Relaxed structures from a DFT study of one Rh atom on free-standing graphene with a four-atom hole (one C and its three neighbours) whose 6 rim atoms each carry one H

They can include metastable forms and reference structures, such as a clean host or a free molecule. Learned potentials proposed many of the starting structures, and made any amorphous part.

A slab (C68H6Rh, net moment 3 μB), relaxed in r2SCAN+rVV10:
75
Lattice="14.7285 0 0 -7.3642 12.7552 0 0 0 14" pbc="T T F"
H -5.614 12.384 4.988
H 0.438 1.686 5.316
C 2.608 0.101 5.441
C 1.332 2.206 5.635
C 2.545 1.49 5.659
H 6.091 11.382 5.664
C -3.653 12.087 5.845
C 3.735 2.169 6.022
C 4.935 0.026 6.082
C 4.94 1.445 6.122
C 1.245 3.54 6.058
C -3.683 10.654 6.054
C 3.704 3.57 6.189
C 2.469 4.266 6.209
C -4.907 9.934 6.245
C -2.462 9.942 6.173
C -1.224 10.645 6.238
C -1.218 12.063 6.242
C 6.155 2.149 6.288
C 6.147 3.563 6.343
C 0.004 4.23 6.308
C 4.922 4.275 6.325
C 0.001 5.651 6.332
C -3.678 6.384 6.342
C 1.225 6.378 6.345
C -3.676 7.802 6.282
C -1.229 7.798 6.322
C -4.903 8.513 6.302
C -2.456 8.515 6.264
C 7.37 0.015 6.374
C 7.371 1.434 6.383
C 7.37 4.271 6.409
C -2.455 5.671 6.368
C 2.457 5.673 6.351
C 4.91 5.684 6.415
C 7.37 5.686 6.424
C 9.823 5.678 6.394
C -1.227 6.378 6.352
C 3.68 6.385 6.435
C 6.137 6.395 6.444
C 8.597 6.385 6.407
C 1.221 7.796 6.399
C 8.6 7.801 6.394
C -0.001 8.509 6.357
C 7.368 8.49 6.446
C -0.002 9.932 6.36
C 8.581 10.571 6.42
C 8.587 2.143 6.482
C 8.592 3.561 6.453
C 11.041 3.559 6.542
C -2.459 4.258 6.479
C 9.817 4.268 6.458
C 3.673 7.802 6.512
C 6.133 7.8 6.475
C 2.448 8.511 6.494
C 4.896 8.518 6.541
C 7.383 9.897 6.464
C 1.22 10.639 6.489
C 6.136 10.662 6.5
H -6.179 11.645 6.523
C 1.227 12.061 6.497
C 9.802 1.436 6.622
C -1.231 3.531 6.557
C 2.446 9.929 6.575
C 4.881 9.924 6.609
C 9.808 0.018 6.655
C 11.016 2.152 6.696
C 3.673 10.635 6.713
C 13.426 2.187 6.945
C 3.668 12.073 6.879
C 12.223 1.467 6.991
H -0.382 1.675 7.209
C 12.172 0.059 7.259
Rh 6.387 12.006 7.96
H 5.564 11.274 9.012

A slab (C68H6Rh, net moment 3 μB), relaxed in r2SCAN+rVV10:
75
Lattice="14.7285 0 0 -7.3642 12.7552 0 0 0 14" pbc="T T F"
H 0.399 1.636 5.336
H -5.748 12.284 5.332
H 6.635 12.337 5.415
C 2.518 0.031 5.655
C 2.484 1.434 5.749
C 1.286 2.165 5.658
C 3.687 2.128 6.035
C 1.212 3.519 6.015
C -3.71 12.045 6.01
C 4.895 1.407 6.135
C 3.666 3.535 6.136
C -2.473 12.744 6.148
C 6.114 2.113 6.231
C 6.109 3.526 6.235
C -0.024 4.225 6.221
C 2.437 4.24 6.151
C 4.888 4.237 6.231
C -0.022 5.641 6.245
C -2.482 5.658 6.213
C 9.79 5.651 6.206
C 11.02 6.361 6.188
C -3.704 7.775 6.209
C -2.481 8.488 6.247
C -2.489 9.915 6.241
C -3.716 10.621 6.214
C 7.332 1.403 6.32
C 8.557 3.53 6.279
C 7.334 4.233 6.253
C 9.777 4.245 6.259
C 12.233 4.246 6.302
C 4.881 5.647 6.318
C 7.337 5.644 6.276
C 2.431 5.651 6.282
C 6.106 6.348 6.349
C 8.566 6.343 6.255
C -1.253 6.362 6.251
C 1.206 6.362 6.284
C 8.576 7.748 6.342
C -1.251 7.78 6.271
C -0.019 8.492 6.334
C 9.794 8.47 6.294
C -1.251 10.617 6.282
C -1.254 12.034 6.28
C 8.551 2.113 6.353
C -1.268 3.534 6.425
C 10.999 3.551 6.35
C 3.659 6.358 6.364
C 1.208 7.782 6.364
C -4.937 9.889 6.417
C -0.02 9.909 6.363
C -0.028 12.743 6.365
C 9.764 1.414 6.488
C 10.966 2.156 6.521
C 6.108 7.748 6.482
C 3.662 7.774 6.485
C 7.351 8.418 6.512
C 2.437 8.492 6.479
C 1.209 10.618 6.479
C 1.2 12.039 6.487
C 4.889 8.47 6.591
C 2.444 9.913 6.563
C 2.416 12.753 6.596
C 3.674 10.624 6.721
C 12.164 1.495 6.795
C 13.368 2.2 6.825
C 7.378 9.786 6.787
C 4.902 9.89 6.768
C 8.591 10.475 6.817
C 3.653 12.054 6.771
C 12.178 0.081 6.925
C 6.16 10.506 6.92
Rh 6.584 12.304 7.053
H -0.457 1.727 7.221
H -6.096 11.493 7.212
H 6.904 12.486 8.668

A slab (C68H6Rh, net moment 3 μB), relaxed in r2SCAN+rVV10:
75
Lattice="14.7285 0 0 -7.3642 12.7552 0 0 0 14" pbc="T T F"
H 5.485 12.52 5.256
H -6.146 11.434 5.825
C 8.596 10.462 6.3
Rh 6.313 12.509 6.539
C 7.363 9.843 6.567
C 6.143 10.59 6.633
C -4.906 9.884 6.666
C -3.68 10.62 6.846
C 8.607 7.768 6.935
C 7.374 8.461 6.876
C 9.832 8.476 6.892
C -3.669 7.78 7.033
C 6.149 7.781 7.036
C -2.443 8.491 7.032
C -2.455 9.915 6.964
C 4.946 9.936 7.007
C -1.219 10.62 7.048
C -3.673 12.049 7.008
C -1.211 12.041 7.043
C -2.429 12.754 7.039
C 4.949 1.416 7.13
H 0.442 1.567 7.062
C 6.17 2.123 7.15
C 7.382 5.66 7.119
C 6.154 6.37 7.127
C 8.609 6.361 7.071
C 4.931 8.506 7.079
C 0.007 9.91 7.129
C 0.015 12.748 7.123
C 2.535 0.045 7.206
C 2.529 1.441 7.216
C 7.385 1.408 7.157
C 3.747 2.147 7.196
C 8.609 2.117 7.233
C 1.332 2.151 7.239
C 6.16 3.541 7.174
C 8.609 3.538 7.207
C 3.717 3.554 7.246
C 7.385 4.247 7.163
C 9.828 4.249 7.243
C 4.941 4.258 7.208
C 4.933 5.67 7.205
C 9.832 5.661 7.152
C -3.669 6.369 7.151
C 3.705 6.382 7.243
C -1.218 7.786 7.157
C 1.242 7.786 7.215
C 3.705 7.798 7.191
C 0.011 8.495 7.165
C 2.47 8.499 7.19
C 2.472 9.919 7.201
C 1.239 10.621 7.186
C 3.702 10.638 7.249
C 1.237 12.035 7.2
C 2.485 4.256 7.337
C -2.444 5.665 7.279
C 2.477 5.671 7.314
C -1.218 6.369 7.282
C 1.242 6.368 7.295
C 9.818 1.412 7.363
C 1.255 3.531 7.388
C 11.046 3.546 7.393
C -2.453 4.254 7.443
C 0.01 5.649 7.369
H -5.768 12.314 7.413
C 2.455 12.738 7.364
C 11.025 2.138 7.489
C 0.005 4.238 7.514
C 3.662 12.024 7.5
C -1.244 3.553 7.69
C 12.206 1.46 7.863
C 4.866 12.75 7.889
C 13.365 2.192 8.084
H -0.542 1.71 8.593
H 5.399 12.303 8.744

A slab (C68H6Rh, net moment 3 μB), relaxed in r2SCAN+rVV10:
75
Lattice="14.7285 0 0 -7.3642 12.7552 0 0 0 14" pbc="T T F"
H 5.979 11.448 5.408
H -6.118 11.518 5.57
C 8.621 10.516 5.975
C 7.39 9.903 6.226
C -4.88 9.91 6.3
C 6.159 10.659 6.275
Rh 13.657 0.086 6.421
C 8.632 7.8 6.538
C -4.868 8.497 6.491
C 7.401 8.509 6.512
C -3.653 10.636 6.476
C 4.964 0.015 6.62
C 7.402 0.007 6.644
C 8.637 6.385 6.638
C -3.641 7.79 6.609
C -2.415 8.499 6.608
C -2.428 9.925 6.554
C -1.193 10.631 6.614
C -1.185 12.053 6.593
C 4.982 1.433 6.695
C 7.409 1.425 6.668
C 6.199 2.143 6.674
C 8.628 2.135 6.748
C 6.19 3.563 6.704
C 8.634 3.554 6.725
C 7.412 4.269 6.69
C 7.409 5.685 6.675
C 9.86 5.675 6.7
C -3.638 6.375 6.71
C 6.184 6.4 6.707
C -1.191 7.789 6.721
C 6.179 7.817 6.657
C 0.035 8.501 6.733
C 4.959 8.54 6.724
C 0.03 9.919 6.689
C 4.965 9.971 6.664
C 1.258 10.632 6.744
C 1.255 12.047 6.734
C -3.641 12.063 6.656
C 3.785 2.163 6.805
C 3.75 3.572 6.83
C 4.971 4.281 6.763
C 9.858 4.259 6.77
C -2.413 5.66 6.831
C 4.963 5.695 6.778
C -1.189 6.368 6.839
C 3.734 6.402 6.834
C 1.265 7.793 6.795
C 3.732 7.821 6.807
C 2.493 8.512 6.786
C 2.49 9.932 6.788
C 2.582 0.053 6.935
C 9.83 1.425 6.91
H 0.496 1.542 6.901
C 2.58 1.451 6.918
C 11.071 3.545 6.927
C 2.518 4.27 6.931
C 0.036 5.647 6.937
C 2.507 5.685 6.896
C 1.267 6.374 6.876
C 3.715 10.653 6.874
C 2.464 12.753 6.923
C 11.034 2.139 7.047
C 1.384 2.153 6.98
C 1.295 3.536 7.023
C -2.417 4.243 6.987
C 0.03 4.23 7.092
C 3.661 12.041 7.137
C -1.212 3.53 7.231
H -5.711 12.331 7.208
C 12.189 1.444 7.498
C 12.158 0.002 7.696
C 13.396 2.146 7.658
H -0.598 1.758 8.355
H 5.248 12.321 8.592

A slab (C68H6), relaxed in r2SCAN+rVV10:
74
Lattice="14.7285 0 0 -7.3642 12.7552 0 0 0 14" pbc="T T F"
H -5.639 12.348 5.616
H 0.405 1.649 6
C 2.587 0.068 6.058
C 2.521 1.456 6.288
C 1.307 2.17 6.292
C -3.668 12.053 6.444
C 3.716 2.134 6.635
C -3.695 10.624 6.644
C 4.924 1.41 6.723
C 1.229 3.506 6.712
C -2.443 12.747 6.682
C 3.687 3.534 6.806
C 2.454 4.232 6.843
C -3.691 7.77 6.85
C 9.81 8.474 6.849
C -4.93 9.904 6.809
C -2.472 9.911 6.775
C 6.139 2.113 6.883
C 6.132 3.527 6.933
C 4.907 4.236 6.929
C 11.037 6.353 6.916
C -1.238 7.772 6.938
C 8.588 7.758 6.947
C -2.466 8.485 6.858
C -1.234 10.613 6.855
H 6.188 11.593 6.851
C -1.232 12.032 6.851
C 7.354 1.401 6.981
C 8.577 3.527 7.029
C -0.009 4.201 6.968
C 7.354 4.233 6.985
C 9.802 4.236 7.031
C -2.465 5.642 6.972
C -0.009 5.623 6.975
C 2.446 5.642 6.986
C 4.899 5.645 7.021
C 7.354 5.646 6.995
C 9.81 5.645 6.956
C -1.237 6.349 6.974
C 1.218 6.349 6.986
C 6.124 6.346 7.032
C 8.585 6.347 6.965
C 1.219 7.772 7.039
C 7.355 8.438 7.016
C -0.01 8.482 6.99
C 7.356 9.847 7.021
C -0.01 9.903 6.993
C 6.141 10.535 7.041
C 8.57 10.537 6.996
C -0.01 12.739 6.986
C 8.57 2.113 7.076
C 11.023 3.533 7.141
C 12.256 4.231 7.101
C 3.671 6.352 7.061
C 3.671 7.769 7.146
C 6.122 7.758 7.072
C 2.446 8.485 7.133
C 1.214 10.613 7.133
C 1.212 12.032 7.128
C 9.785 1.41 7.236
C -1.247 3.505 7.223
C 4.898 8.473 7.166
C 2.452 9.911 7.221
C 4.911 9.903 7.214
H -6.202 11.596 7.185
C 10.994 2.134 7.315
C 2.423 12.748 7.293
C 3.673 10.624 7.361
C 3.646 12.056 7.545
C 13.404 2.17 7.647
C 12.189 1.459 7.667
C 12.118 0.076 7.924
H -0.421 1.648 7.937
H 5.611 12.365 8.384
